Relaxed surfaces of NbS2 (C2/m)

Miller indices refer to the conventional cell with roughly a = 13.2 Å, b = 3.4 Å, c = 8.3 Å, beta = 109.1°. A slab's termination, or an adsorbate's site, needn't be the most stable one. Unless it was free, the lattice is the bulk crystal's, which may come from another functional.

A (20-1) slab (9 Nb and 18 S atoms), relaxed in r2SCAN+rVV10:
27
Lattice="3.3748 0 0 1.6874 8.7914 0 0 0 29.7406" pbc="T T F"
S 1.687 0.938 7.383
S 3.375 3.837 7.39
S 1.687 6.792 7.492
Nb 3.375 5.698 8.947
Nb 3.375 0.076 8.952
Nb 1.687 2.884 8.952
S 3.375 7.775 10.404
S 3.375 1.936 10.506
S 1.687 4.834 10.509
S 1.687 0.948 13.308
S 1.687 6.845 13.301
S 3.375 3.901 13.425
Nb 0 0 14.87
Nb 1.687 2.794 14.87
Nb 3.375 5.998 14.871
S 1.687 4.891 16.316
S 3.375 1.946 16.439
S 3.375 7.844 16.433
S 3.375 3.958 19.231
S 1.687 6.855 19.234
S 1.687 1.017 19.337
Nb 1.687 3.093 20.794
Nb 3.375 5.907 20.789
Nb 1.687 8.715 20.789
S 3.375 2 22.248
S 1.687 4.954 22.35
S 3.375 7.854 22.358
